Relaxed surfaces of Sb2FeZrNiTi (R3m)

Miller indices refer to the conventional cell with roughly a = 4.2 Å, c = 20.7 Å. A slab's termination, or an adsorbate's site, needn't be the most stable one. Unless it was free, the lattice is the bulk crystal's, which may come from another functional.

A (01-12) slab (5 Fe, 5 Ni, 10 Sb, 5 Ti and 5 Zr atoms), relaxed in r2SCAN+rVV10 with the first 14 atoms held:
30
Lattice="4.2179 0 0 0 7.3231 0 0 0 30.5584" pbc="T T F"
Fe 0 0.021 11.844
Ni 2.109 3.705 11.852
Zr 0 2.414 12.688
Ti 2.109 6.177 12.724
Sb 0 7.24 14.39
Sb 2.109 3.762 14.455
Ni 0 2.49 15.297
Fe 2.109 6.129 15.289
Zr 2.109 1.199 16.133
Ti 0 4.962 16.169
Sb 2.109 6.026 17.835
Sb 0 2.548 17.899
Ni 2.109 1.275 18.742
Fe 0 4.915 18.734
Sb 0 2.38 7.604
Sb 2.109 6.152 7.671
Fe 2.109 1.201 8.383
Ni 0 4.922 8.44
Zr 2.109 3.639 9.247
Ti 0 0.04 9.258
Sb 2.109 1.133 10.943
Sb 0 4.979 11.023
Ti 2.109 3.734 19.616
Zr 0 7.318 19.582
Sb 0 4.857 21.282
Sb 2.109 1.269 21.39
Fe 2.109 3.683 22.135
Ni 0 0.017 22.231
Ti 0 2.561 22.874
Zr 2.109 6.028 23.052

A (11-20) slab (5 Fe, 5 Ni, 10 Sb, 5 Ti and 5 Zr atoms), relaxed in r2SCAN+rVV10:
30
Lattice="7.3056 0 0 2.4352 6.9063 0 0 0 23.4358" pbc="T T F"
Sb 4.772 3.343 7.319
Sb 9.693 6.902 7.32
Zr 7.289 5.053 7.54
Ni 4.864 6.061 7.623
Ti 2.366 1.79 7.712
Fe 7.298 2.591 7.706
Ti 6.169 1.867 9.546
Sb 3.735 0.099 9.598
Fe 3.606 2.577 9.591
Zr 3.712 5.16 9.563
Ni 8.543 6.066 9.589
Sb 1.253 3.432 9.687
Sb 7.309 0.101 11.718
Ti 2.436 1.762 11.718
Fe 7.32 2.624 11.718
Sb 4.872 3.347 11.718
Zr 7.294 5.172 11.718
Ni 4.892 6.096 11.718
Sb 1.253 3.432 13.749
Sb 3.735 0.099 13.838
Fe 3.606 2.577 13.845
Ni 8.543 6.066 13.847
Ti 6.169 1.867 13.89
Zr 3.712 5.16 13.872
Ti 2.366 1.79 15.724
Fe 7.298 2.591 15.729
Ni 4.864 6.061 15.813
Zr 7.289 5.053 15.896
Sb 4.772 3.343 16.117
Sb 9.693 6.902 16.115

A (0001) slab (2 Fe, 2 Ni, 4 Sb, 2 Ti and 2 Zr atoms), relaxed in r2SCAN+rVV10 with the first 6 atoms held:
12
Lattice="4.2179 0 0 -2.1089 3.6528 0 0 0 27.1112" pbc="T T F"
Zr 2.109 1.218 10.845
Ni 0 2.435 11.785
Sb 0 0 12.705
Ti 0 2.435 14.406
Fe 0 0 15.215
Sb 2.109 1.218 15.963
Ti 0 0 7.606
Fe 2.109 1.218 8.343
Sb 0 2.435 9.04
Zr 0 0 17.802
Ni 2.109 1.218 18.719
Sb 0 2.435 19.54

A (01-18) slab (5 Fe, 5 Ni, 10 Sb, 5 Ti and 5 Zr atoms), relaxed in r2SCAN+rVV10 with the first 6 atoms held:
30
Lattice="4.2179 0 0 0 11.9407 0 0 0 23.6096" pbc="T T F"
Sb 0 11.911 11.725
Zr 0 2.992 11.776
Ni 2.109 4.528 11.838
Fe 2.109 10.485 11.819
Sb 0 6.054 11.884
Ti 0 9.024 11.864
Sb 0 6.004 7.346
Sb 0 0.094 7.528
Zr 0 8.994 7.627
Fe 2.109 4.521 7.721
Ti 0 3.04 7.789
Ni 2.109 10.495 7.773
Zr 2.109 5.911 9.592
Ti 2.109 0.047 9.731
Fe 0 1.555 9.69
Sb 2.109 2.922 9.656
Ni 0 7.547 9.7
Sb 2.109 9.008 9.799
Sb 2.109 8.906 13.831
Ni 0 1.565 13.931
Sb 2.109 3.029 13.929
Zr 2.109 11.925 13.922
Fe 0 7.555 13.973
Ti 2.109 5.98 14.061
Fe 2.109 4.551 15.84
Ti 0 3.192 15.884
Ni 2.109 10.54 15.936
Zr 0 8.986 15.956
Sb 0 0.192 16.223
Sb 0 6.05 16.179

A (01-15) slab (5 Fe, 5 Ni, 10 Sb, 5 Ti and 5 Zr atoms), relaxed in r2SCAN+rVV10 with the first 12 atoms held:
30
Lattice="4.2179 0 0 2.1089 9.2065 0 0 0 28.0564" pbc="T T F"
Sb 4.218 8.818 11.739
Ni 2.109 7.322 12.044
Zr 4.218 5.812 12.336
Sb 4.218 2.861 12.98
Fe 2.109 1.494 13.398
Ti 4.218 0.082 13.777
Sb 2.109 6.402 14.479
Ni 4.218 4.907 14.784
Zr 2.109 3.397 15.076
Sb 2.109 0.445 15.72
Fe 2.109 8.285 16.139
Ti 4.218 6.873 16.517
Sb 4.218 7.581 7.582
Fe 2.109 6.346 8.021
Ti 4.218 4.792 8.474
Sb 4.218 2.004 8.847
Ni 2.109 0.516 9.298
Zr 2.109 8.238 9.583
Sb 2.109 5.274 10.298
Fe 4.218 3.924 10.624
Ti 2.109 2.445 10.97
Sb 4.218 3.972 17.23
Ni 2.109 2.517 17.544
Zr 4.218 0.976 17.852
Sb 2.109 7.217 18.445
Fe 4.218 5.88 18.871
Ti 2.109 4.464 19.221
Sb 2.109 1.576 20.066
Ni 2.109 9.17 20.131
Zr 4.218 7.676 20.498

A (10-14) slab (10 Fe, 10 Ni, 20 Sb, 10 Ti and 10 Zr atoms), relaxed in r2SCAN+rVV10 with the first 32 atoms held:
60
Lattice="8.4358 0 0 0 8.4509 0 0 0 29.9394" pbc="T T F"
Sb 2.109 6.418 11.945
Sb 6.327 6.418 11.945
Ti 0 0.059 11.96
Ti 4.218 0.059 11.96
Zr 0 4.197 12.022
Zr 4.218 4.197 12.022
Sb 2.109 2.034 12.057
Sb 6.327 2.034 12.057
Fe 0 2.123 13.484
Fe 4.218 2.123 13.484
Ni 0 6.368 13.47
Ni 4.218 6.368 13.47
Sb 0 0.072 14.93
Sb 4.218 0.072 14.93
Ti 2.109 2.164 14.945
Ti 6.327 2.164 14.945
Sb 0 4.139 15.042
Sb 4.218 4.139 15.042
Zr 2.109 6.302 15.007
Zr 6.327 6.302 15.007
Ni 2.109 0.022 16.455
Ni 6.327 0.022 16.455
Fe 2.109 4.228 16.469
Fe 6.327 4.228 16.469
Sb 2.109 2.177 17.916
Sb 6.327 2.177 17.916
Ti 0 4.27 17.93
Ti 4.218 4.27 17.93
Sb 2.109 6.244 18.028
Sb 6.327 6.244 18.028
Zr 0 8.407 17.992
Zr 4.218 8.407 17.992
Ni 0.01 2.157 7.771
Fe 4.476 6.349 7.888
Sb 4.191 4.144 8.928
Sb 0.004 4.428 8.881
Sb 0.004 8.302 8.913
Sb 4.211 0.093 8.982
Ti 6.092 6.401 9.024
Zr 2.081 2.081 9.072
Zr 6.348 2.065 9.072
Ti 2.223 6.478 9.103
Fe 6.329 0.053 10.519
Ni 6.322 4.231 10.515
Ni 2.102 4.268 10.513
Fe 2.109 8.445 10.503
Ni 4.223 2.147 19.415
Ni 8.431 2.147 19.415
Fe 4.257 6.337 19.448
Fe 8.396 6.337 19.448
Ti 6.327 6.284 20.792
Zr 2.109 2.005 20.947
Zr 6.327 2.115 20.925
Ti 2.109 6.583 20.861
Sb 0.135 4.275 21.029
Sb 4.083 4.275 21.029
Sb 4.351 8.394 21.06
Sb 8.302 8.394 21.06
Ni 6.327 4.283 22.1
Fe 2.109 8.287 22.124

A (0001) slab (2 Fe, 2 Ni, 4 Sb, 2 Ti and 2 Zr atoms), relaxed in r2SCAN+rVV10 with the first 6 atoms held:
12
Lattice="4.2179 0 0 -2.1089 3.6528 0 0 0 27.0245" pbc="T T F"
Ti 2.109 1.218 11.061
Fe 0 2.435 11.869
Sb 0 0 12.618
Zr 0 2.435 14.406
Ni 0 0 15.346
Sb 2.109 1.218 16.266
Zr 0 0 7.529
Ni 2.109 1.218 8.382
Sb 0 2.435 9.355
Ti 0 0 17.983
Fe 2.109 1.218 18.745
Sb 0 2.435 19.458

A (11-20) slab (8 Fe, 8 Ni, 16 Sb, 8 Ti and 8 Zr atoms), relaxed in r2SCAN+rVV10 with the first 12 atoms held:
48
Lattice="7.3056 0 0 2.4352 6.9063 0 0 0 29.7626" pbc="T T F"
Sb 3.653 0.088 13.827
Ti 6.088 1.79 13.827
Fe 3.653 2.598 13.827
Sb 1.218 3.347 13.827
Zr 3.653 5.135 13.827
Ni 8.523 6.075 13.827
Sb 7.306 0.088 15.936
Ti 2.435 1.79 15.936
Fe 7.306 2.598 15.936
Sb 4.87 3.347 15.936
Zr 7.306 5.135 15.936
Ni 4.87 6.075 15.936
Sb 4.741 3.314 7.315
Sb 9.66 6.873 7.319
Zr 7.255 5.024 7.54
Ni 4.835 6.034 7.623
Ti 2.333 1.758 7.716
Fe 7.265 2.56 7.712
Ti 6.136 1.839 9.542
Sb 3.706 0.068 9.606
Fe 3.577 2.551 9.588
Zr 3.678 5.131 9.558
Ni 8.512 6.036 9.587
Sb 1.217 3.404 9.693
Sb 7.292 0.081 11.694
Ti 2.42 1.762 11.717
Fe 7.297 2.598 11.745
Sb 4.855 3.334 11.701
Zr 7.284 5.139 11.741
Ni 4.866 6.071 11.712
Ti 6.073 1.762 18.045
Fe 3.645 2.598 18.018
Zr 3.632 5.139 18.021
Sb 3.639 0.081 18.069
Sb 1.203 3.334 18.062
Ni 8.518 6.071 18.051
Sb 4.87 3.404 20.07
Sb 0.053 0.068 20.157
Ti 2.484 1.839 20.221
Fe 7.229 2.551 20.174
Zr 7.331 5.131 20.205
Ni 4.859 6.036 20.175
Ti 5.986 1.758 22.047
Fe 3.612 2.56 22.051
Ni 8.488 6.034 22.14
Zr 3.602 5.024 22.222
Sb 8.394 3.314 22.447
Sb 6.007 6.873 22.444
